Relaxed surfaces of Y2Nb3TiN8 (Cm)

Miller indices refer to the conventional cell with roughly a = 10.2 Å, b = 3.1 Å, c = 10.2 Å, beta = 90.2°. A slab's termination, or an adsorbate's site, needn't be the most stable one. Unless it was free, the lattice is the bulk crystal's, which may come from another functional.

A (001) slab (16 N, 6 Nb, 2 Ti and 4 Y atoms), relaxed in r2SCAN with the first 14 atoms held:
28
Lattice="3.0966 0 0 -1.5483 5.072 0 0 0 34.5201" pbc="T T F"
N 0 2.377 12.758
Nb 1.548 3.744 13.187
N 0 5.065 13.951
Nb 0 1.3 14.738
N 1.548 2.697 15.125
N 0 0.565 16.524
Y 0 3.898 16.566
N 1.548 2.66 17.954
Ti 0 1.324 18.42
N 0 5.049 19.078
Nb 1.548 3.688 19.732
N 0 2.318 20.232
Y 1.548 1.102 21.633
N 1.548 4.439 21.673
N 1.548 2.596 7.753
Ti 0 1.574 8.292
N 1.548 0.078 8.872
Nb 1.548 3.848 9.371
N 0 2.435 9.953
Y 1.548 1.171 11.363
N 1.548 4.494 11.355
N 0 2.283 23.072
Nb 1.548 3.67 23.464
N 0 4.945 24.301
Nb 0 1.21 25.066
N 1.548 2.633 25.482
Y 0 3.942 26.566
N 0 0.423 26.784

A (001) slab (16 N, 6 Nb, 2 Ti and 4 Y atoms), relaxed in r2SCAN with the first 14 atoms held:
28
Lattice="3.0966 0 0 -1.5483 5.072 0 0 0 34.5074" pbc="T T F"
N 0 0.565 12.845
Y 0 3.898 12.887
N 1.548 2.66 14.276
Ti 0 1.324 14.741
N 0 5.049 15.399
Nb 1.548 3.688 16.054
N 0 2.318 16.553
Y 1.548 1.102 17.954
N 1.548 4.439 17.995
N 0 2.306 19.384
Nb 1.548 3.673 19.813
N 0 4.994 20.577
Nb 0 1.229 21.364
N 1.548 2.626 21.751
N 1.548 4.576 7.736
Y 1.548 1.053 7.955
N 0 2.373 9.029
Nb 1.548 3.78 9.451
N 1.548 0.048 10.222
Nb 0 1.319 11.078
N 1.548 2.713 11.445
N 0 0.497 23.179
Y 0 3.822 23.162
N 1.548 2.543 24.551
Ti 0 1.114 25.071
N 0 4.924 25.626
Nb 1.548 3.41 26.221
N 0 2.369 26.832

A (110) slab (32 N, 12 Nb, 4 Ti and 8 Y atoms), relaxed in r2SCAN with the first 18 atoms held:
56
Lattice="5.303 0 0 -0.0678 10.3042 0 0 0 26.8073" pbc="T T F"
Y 3.728 2.624 11.585
N 4.844 0.009 11.92
N 4.829 5.136 11.926
Y 0.602 7.69 12.26
N 2.128 1.181 12.712
N 2.092 4.01 12.707
Nb 3.075 5.788 13.011
Nb 3.061 9.547 13.014
N 3.793 7.728 13.234
N 4.939 2.578 13.573
Nb 0.339 0.792 13.784
Ti 0.362 4.474 13.799
N 1.313 6.285 14.093
N 1.302 9.116 14.095
Y 2.824 2.618 14.547
N 3.94 0.003 14.882
N 3.925 5.13 14.888
Y 5.001 7.684 15.221
N 1.712 2.586 7.481
Nb 2.004 0.74 8.166
Ti 2.014 4.41 8.234
N 2.963 6.073 8.205
N 2.899 9.276 8.212
Y 4.811 2.654 8.655
N 0.351 0.271 8.953
N 0.4 4.956 9.035
Y 1.487 7.597 9.127
N 3.007 1.206 9.75
N 3.018 3.942 9.769
Nb 3.93 5.812 9.856
Nb 3.843 9.513 9.886
N 4.725 7.729 10.094
N 0.492 2.578 10.632
Nb 1.152 0.773 10.982
Ti 1.168 4.524 11.004
N 2.189 6.294 11.069
N 2.177 9.117 11.062
N 1.236 4.003 15.741
N 1.244 1.19 15.751
Nb 2.238 5.757 15.831
Nb 2.253 9.545 15.843
N 2.94 7.732 16.195
N 3.985 2.588 16.712
Nb 4.812 0.804 16.85
Ti 4.746 4.475 16.855
N 0.374 6.333 16.999
N 0.392 9.1 17
Y 1.87 2.684 17.67
N 3.045 5.399 17.889
N 3.033 9.982 17.914
Y 4.055 7.704 18.175
N 0.472 1.007 18.581
N 0.41 4.201 18.611
Nb 1.305 5.86 18.632
Nb 1.296 9.586 18.638
N 0.983 7.744 19.416

A (203) slab (64 N, 24 Nb, 8 Ti and 16 Y atoms), relaxed in r2SCAN with the first 46 atoms held:
112
Lattice="6.1932 0 0 -1.5483 18.4353 0 0 0 26.6397" pbc="T T F"
N 1.548 8.429 11.322
N 4.645 8.429 11.322
Nb 0 9.844 11.674
Nb 3.097 9.844 11.674
Y 0 6.638 11.805
Y 3.097 6.638 11.805
Nb 0 0.631 11.868
Nb 3.097 0.631 11.868
Nb 1.548 3.525 11.948
Nb 4.645 3.525 11.948
N 1.548 11.339 11.892
N 4.645 11.339 11.892
Y 0 15.993 12.001
Y 3.097 15.993 12.001
Ti 0 12.823 12.099
Ti 3.097 12.823 12.099
N 1.548 14.191 12.46
N 4.645 14.191 12.46
N 1.548 17.459 12.938
N 4.645 17.459 12.938
N 1.548 1.574 12.97
N 4.645 1.574 12.97
N 0 4.193 13.32
N 3.097 4.193 13.32
N 1.548 6.837 13.663
N 4.645 6.837 13.663
N 0 9.382 13.703
N 3.097 9.382 13.703
N 0 12.634 14.157
N 3.097 12.634 14.157
Nb 1.548 14.05 14.509
Nb 4.645 14.05 14.509
Y 1.548 10.844 14.64
Y 4.645 10.844 14.64
Nb 1.548 4.837 14.703
Nb 4.645 4.837 14.703
N 0 15.544 14.727
N 3.097 15.544 14.727
Y 0 1.764 14.836
Y 3.097 1.764 14.836
Nb 0 7.731 14.783
Nb 3.097 7.731 14.783
Ti 1.548 17.029 14.934
Ti 4.645 17.029 14.934
N 0 18.397 15.295
N 3.097 18.397 15.295
N 4.64 14.03 8.027
N -0.003 1.033 8.103
N -0.02 16.781 8.087
N 3.112 16.78 8.089
N 3.098 0.994 8.164
N -0.002 4.356 8.451
N 3.098 4.352 8.452
Y 1.553 2.397 8.928
Y 4.639 2.41 8.923
Nb 1.548 5.568 8.947
Nb 1.546 17.747 8.911
Nb 4.642 17.834 8.898
Nb 4.645 5.591 8.95
Nb -0.12 14.983 9.02
Nb 3.215 14.983 9.019
N 0.006 7.14 9.074
N 3.09 7.139 9.072
Y 4.644 11.991 9.275
Ti 1.549 8.486 9.432
Ti 4.645 8.549 9.438
N -0.018 9.963 9.497
N 3.115 9.961 9.496
Y 1.549 11.697 9.521
N 0.067 13.191 10.128
N 3.03 13.194 10.138
N 1.544 15.689 10.105
N 4.644 15.703 10.164
N -0.013 18.407 10.533
N 3.109 18.404 10.534
N -0.002 2.677 10.83
N 3.099 2.672 10.832
N 1.549 5.212 10.83
N 4.644 5.22 10.826
N 1.548 3.199 15.773
N 4.645 3.193 15.775
N 3.098 5.749 15.793
N -0.001 5.754 15.791
N 1.561 8.418 16.116
N 4.634 8.421 16.114
N 0.003 11.149 16.531
N 3.097 11.129 16.475
N 4.703 13.65 16.502
N 1.49 13.654 16.511
Y 0 15.146 17.121
N 1.57 16.858 17.215
N 4.624 16.86 17.219
Nb 3.096 18.294 17.201
Nb -0.001 18.374 17.211
Y 3.098 14.827 17.42
N 0.008 1.264 17.542
N 3.089 1.263 17.542
Nb 1.663 11.822 17.65
Ti 1.549 2.93 17.682
Ti 4.645 2.916 17.68
Y 1.544 5.988 17.693
Y 4.651 5.979 17.698
Nb 3.098 8.982 17.729
Nb 0.002 9.064 17.718
Nb 4.533 11.821 17.651
N -0.003 4.013 18.12
N 3.1 4.008 18.119
N -0.001 7.39 18.473
N 3.098 7.35 18.528
N 1.568 10.04 18.555
N 4.629 10.04 18.554
N 3.101 12.796 18.626

A (11-1) slab (64 N, 24 Nb, 8 Ti and 16 Y atoms), relaxed in r2SCAN with the first 42 atoms held:
112
Lattice="10.606 0 0 -0.9719 10.7157 0 0 0 26.6919" pbc="T T F"
N 4.939 3.343 11.377
N 10.242 3.343 11.377
Y -0.302 8.706 11.549
Y 5.001 8.706 11.549
Nb 2.157 10.699 11.761
Nb 7.46 10.699 11.761
N 3.925 6.159 11.935
N 9.228 6.159 11.935
Nb 0.339 1.685 12.073
Nb 5.642 1.685 12.073
Y 2.824 3.651 12.301
Y 8.127 3.651 12.301
N 2.889 9.012 12.475
N 8.192 9.012 12.475
Nb 2.171 7.085 12.797
Nb 7.474 7.085 12.797
N 0.398 10.583 12.919
N 5.701 10.583 12.919
N 1.188 5.293 12.996
N 6.491 5.293 12.996
N 3.94 1.23 13.346
N 9.243 1.23 13.346
N 0.408 7.862 13.699
N 5.711 7.862 13.699
N 1.223 2.575 13.783
N 6.526 2.575 13.783
Ti -0.542 6.04 13.917
Ti 4.761 6.04 13.917
N 4.035 4.156 14.225
N 9.338 4.156 14.225
Y 4.097 9.518 14.397
Y 9.4 9.518 14.397
Nb 2.225 0.796 14.609
Nb 7.528 0.796 14.609
N 3.021 6.972 14.783
N 8.324 6.972 14.783
Nb 4.738 2.498 14.921
Nb 10.041 2.498 14.921
Y 1.92 4.464 15.149
Y 7.223 4.464 15.149
N 1.985 9.825 15.323
N 7.288 9.825 15.323
N 4.838 10.104 7.943
N 7.278 6.214 8.045
N 8.532 0.804 8.116
N 2.084 6.029 8.09
N 3.087 0.93 8.222
N 6.083 2.615 8.336
N 0.638 2.591 8.429
Ti 6.404 4.538 8.54
Ti 1.081 4.497 8.616
Y 5.69 7.905 8.59
Y 0.713 7.671 8.773
Nb 6.749 0.862 8.889
Nb 3.186 10.14 8.974
Nb 8.333 10.046 9.14
N 4.805 5.251 9.198
N 10.113 5.362 9.217
N 9.175 8.239 9.235
Nb 1.464 1.026 9.252
Y 3.98 2.822 9.365
Y 9.17 2.789 9.386
N 3.655 8.128 9.487
Nb 8.304 6.333 9.639
Nb 3.108 6.187 9.808
N 7.436 4.493 10.118
N 6.66 9.724 10.054
N 1.277 9.792 10.061
N 2.078 4.451 10.218
N 4.869 0.45 10.452
N 10.215 0.425 10.488
N 6.596 7.069 10.79
N 7.426 1.716 10.912
N 2.2 1.805 10.904
N 1.242 7.058 10.86
Ti 0.251 5.33 11.228
Ti 5.599 5.313 11.208
Nb 1.368 7.825 15.477
Nb 6.603 7.825 15.531
N 0.388 0.644 15.8
N 5.775 0.727 15.794
N 0.35 6.101 15.822
N 5.643 6.087 15.939
N 2.977 2.021 16.219
N 8.317 2.024 16.243
N -0.513 8.706 16.516
N 4.756 8.652 16.596
N 0.343 3.372 16.652
N 5.566 3.44 16.65
Ti 9.08 6.924 16.773
Ti 3.908 6.751 17.063
N 8.595 5.071 17.234
Y 3.042 10.443 17.302
Y 8.225 10.378 17.323
Nb 1.102 1.454 17.441
N 3.011 4.942 17.427
Nb 3.875 3.163 17.547
N 2.116 7.805 17.543
N 7.455 7.903 17.582
Nb 9.037 3.052 17.715
Nb 6.424 1.641 17.828
Y 0.832 5.482 17.932
Y 6.552 5.272 18.124
Nb 0.493 8.64 18.16
Nb 5.79 8.587 18.22
N 0.978 10.626 18.335
N 6.103 10.564 18.417
N 10.082 1.531 18.472
N 4.654 1.695 18.595
N 4.902 6.886 18.68
N -0.451 7.103 18.739
N 7.379 3.078 18.764

A (203) slab (96 N, 36 Nb, 12 Ti and 24 Y atoms), relaxed in r2SCAN with the first 69 atoms held:
168
Lattice="9.2899 0 0 -1.5483 18.4353 0 0 0 26.6397" pbc="T T F"
N 1.548 8.429 11.322
N 4.645 8.429 11.322
N 7.742 8.429 11.322
Nb 0 9.844 11.674
Nb 3.097 9.844 11.674
Nb 6.193 9.844 11.674
Y 0 6.638 11.805
Y 3.097 6.638 11.805
Y 6.193 6.638 11.805
Nb 0 0.631 11.868
Nb 3.097 0.631 11.868
Nb 6.193 0.631 11.868
Nb 1.548 3.525 11.948
Nb 4.645 3.525 11.948
Nb 7.742 3.525 11.948
N 1.548 11.339 11.892
N 4.645 11.339 11.892
N 7.742 11.339 11.892
Y 0 15.993 12.001
Y 3.097 15.993 12.001
Y 6.193 15.993 12.001
Ti 0 12.823 12.099
Ti 3.097 12.823 12.099
Ti 6.193 12.823 12.099
N 1.548 14.191 12.46
N 4.645 14.191 12.46
N 7.742 14.191 12.46
N 1.548 17.459 12.938
N 4.645 17.459 12.938
N 7.742 17.459 12.938
N 1.548 1.574 12.97
N 4.645 1.574 12.97
N 7.742 1.574 12.97
N 0 4.193 13.32
N 3.097 4.193 13.32
N 6.193 4.193 13.32
N 1.548 6.837 13.663
N 4.645 6.837 13.663
N 7.742 6.837 13.663
N 0 9.382 13.703
N 3.097 9.382 13.703
N 6.193 9.382 13.703
N 0 12.634 14.157
N 3.097 12.634 14.157
N 6.193 12.634 14.157
Nb 1.548 14.05 14.509
Nb 4.645 14.05 14.509
Nb 7.742 14.05 14.509
Y 1.548 10.844 14.64
Y 4.645 10.844 14.64
Y 7.742 10.844 14.64
Nb 1.548 4.837 14.703
Nb 4.645 4.837 14.703
Nb 7.742 4.837 14.703
N 0 15.544 14.727
N 3.097 15.544 14.727
N 6.193 15.544 14.727
Y 0 1.764 14.836
Y 3.097 1.764 14.836
Y 6.193 1.764 14.836
Nb 0 7.731 14.783
Nb 3.097 7.731 14.783
Nb 6.193 7.731 14.783
Ti 1.548 17.029 14.934
Ti 4.645 17.029 14.934
Ti 7.742 17.029 14.934
N 0 18.397 15.295
N 3.097 18.397 15.295
N 6.193 18.397 15.295
N 7.742 13.988 8.002
N 3.097 16.844 8
N -0.003 1.001 8.126
N 3.091 1.022 8.119
N 6.199 1.024 8.12
N 0.01 16.745 8.127
N 6.182 16.745 8.127
N 3.096 4.346 8.453
N -0.002 4.351 8.453
N 6.196 4.352 8.456
N 3.097 13.224 8.564
Y 1.547 2.409 8.925
Y 4.644 2.4 8.935
Y 7.742 2.42 8.923
Nb 1.546 5.572 8.949
Nb 4.647 5.567 8.948
Nb 7.742 5.592 8.949
Nb 1.54 17.81 8.904
Nb 4.653 17.812 8.905
Nb 7.741 17.796 8.909
Nb -0.14 14.903 8.987
Nb 6.332 14.903 8.987
Nb 3.097 15.142 9.018
N 0.003 7.134 9.068
N 3.097 7.118 9.087
N 6.19 7.133 9.068
Y 7.742 11.912 9.321
Ti 1.549 8.5 9.431
Ti 4.643 8.498 9.43
Ti 7.741 8.571 9.428
N -0.013 9.975 9.44
N 6.206 9.974 9.44
Y 1.595 11.723 9.411
Y 4.598 11.723 9.411
N 3.097 9.901 9.481
N 0.107 13.197 10.12
N 6.086 13.197 10.12
N 7.741 15.642 10.133
N 1.618 15.653 10.124
N 4.575 15.652 10.124
N -0.004 18.376 10.526
N 3.097 18.423 10.514
N 6.196 18.373 10.528
N -0.001 2.664 10.826
N 3.092 2.666 10.828
N 6.198 2.669 10.827
N 1.547 5.211 10.829
N 4.646 5.209 10.829
N 7.743 5.216 10.825
N 1.547 3.191 15.774
N 4.646 3.193 15.772
N 7.742 3.19 15.775
N -0.002 5.74 15.789
N 3.096 5.74 15.784
N 6.196 5.742 15.788
N 1.544 8.401 16.093
N 4.649 8.399 16.095
N 7.742 8.418 16.099
N 0.042 11.101 16.477
N 6.151 11.1 16.477
N 3.097 11.157 16.542
N 7.742 13.601 16.456
N 1.625 13.657 16.473
N 4.568 13.657 16.473
Y 3.096 15.137 17.12
N 7.741 16.836 17.215
N 1.534 16.86 17.199
N 4.659 16.859 17.198
Nb -0.011 18.303 17.202
Nb 6.203 18.301 17.202
Nb 3.097 18.372 17.206
Y 0.012 14.856 17.369
Y 6.181 14.855 17.369
N 0 1.245 17.541
N 6.191 1.248 17.542
N 3.098 1.25 17.541
Nb 1.372 11.783 17.583
Nb 4.821 11.783 17.583
Ti 1.545 2.92 17.679
Ti 4.645 2.938 17.684
Ti 7.746 2.912 17.679
Y 1.552 6 17.698
Y 4.641 6.011 17.695
Y 7.741 5.974 17.705
Nb -0.013 9.022 17.728
Nb 6.208 9.024 17.728
Nb 3.097 9.077 17.745
Nb 7.742 12.04 17.951
N -0.002 3.996 18.12
N 3.094 4.008 18.118
N 6.197 4.001 18.12
N -0.008 7.364 18.502
N 3.095 7.383 18.476
N 6.203 7.367 18.503
N 7.742 10.066 18.519
N 1.531 10.019 18.567
N 4.662 10.019 18.567
N 0.059 12.91 18.647
N 6.134 12.91 18.647
